Hf2GaO (P63/mmc)

This crystal was derived from Hf2GaN (P63/mmc; itself a constructed crystal) by replacing N by O.

Our DFT code relaxed the cell in r2SCAN, with our DFT code's soft PAW datasets, plane waves to 500 eV, Gaussian smearing of 0.1 eV. A copy was also relaxed with the hybrid HSE06 (our DFT code), PBEsol (our DFT code) and LAK (VASP).

Computing times, on virtual CPUs of a shared AMD EPYC server
Method | k-points | One run
r2SCAN (our DFT code) | 13×13×3 | 63 s on 1 CPU
r2SCAN (VASP) | 13×13×3 | not given
PBEsol (our DFT code) | 13×13×3 | 48 s on 1 CPU
LAK (VASP) | 13×13×3 | not given
r2SCAN-L (VASP) | 13×13×3 | not given
HSE06 (our DFT code) | 11×11×3 | 59 s on 8 CPUs
One run is the wall time to compute the 8-atom cell from scratch, at fixed geometry with those k-points, plus any analysis of its bands, orbitals and charges, which differs between methods.

HSE06 tends to make a metal's bands too wide and its moments too large, so a GGA is often nearer to measurement. The density of states is a broadened average over interpolated bands, and can be 20% or more from the value at the Fermi level itself.

The crystal is hexagonal (P63/mmc). Its primitive cell in fractional coordinates:
a, b, c = 3.07, 3.07, 14.896 Å; α, β, γ = 90°, 90°, 120°
O 0 0 0
O 0 0 0.5
Ga 0.3333 0.6667 0.25
Ga 0.6667 0.3333 0.75
Hf 0.3333 0.6667 0.5995
Hf 0.6667 0.3333 0.4005
Hf 0.6667 0.3333 0.0995
Hf 0.3333 0.6667 0.9005

Property | r2SCAN | HSE06 | PBEsol | LAK
Formation energy (eV/atom) | −1.412 | −1.323 | −1.384 | −1.382
Volume per atom (Å³) | 15.20 | 15.29 | 14.96 | 15.64
Bulk modulus (GPa) | n/a | 161 | 163 | n/a
Density of states at E_F (states/eV per atom) | 0.55 | 0.44 | 0.62 | 0.52
Shear modulus (GPa) | n/a | 89 | 78 | n/a
Debye temperature from elasticity (K) | n/a | 363 | 340 | n/a
Highest phonon at Γ (cm⁻¹) | 450 | 456 | 463 | n/a

It has no band gap in r2SCAN, and the states at the Fermi level are mainly Hf d. It has none in HSE06 either. The machine-learned potential MACE-MPA-0 has no result, as it relaxes the crystal to another structure.

At 0 K, r2SCAN finds no imaginary vibration at the zone centre.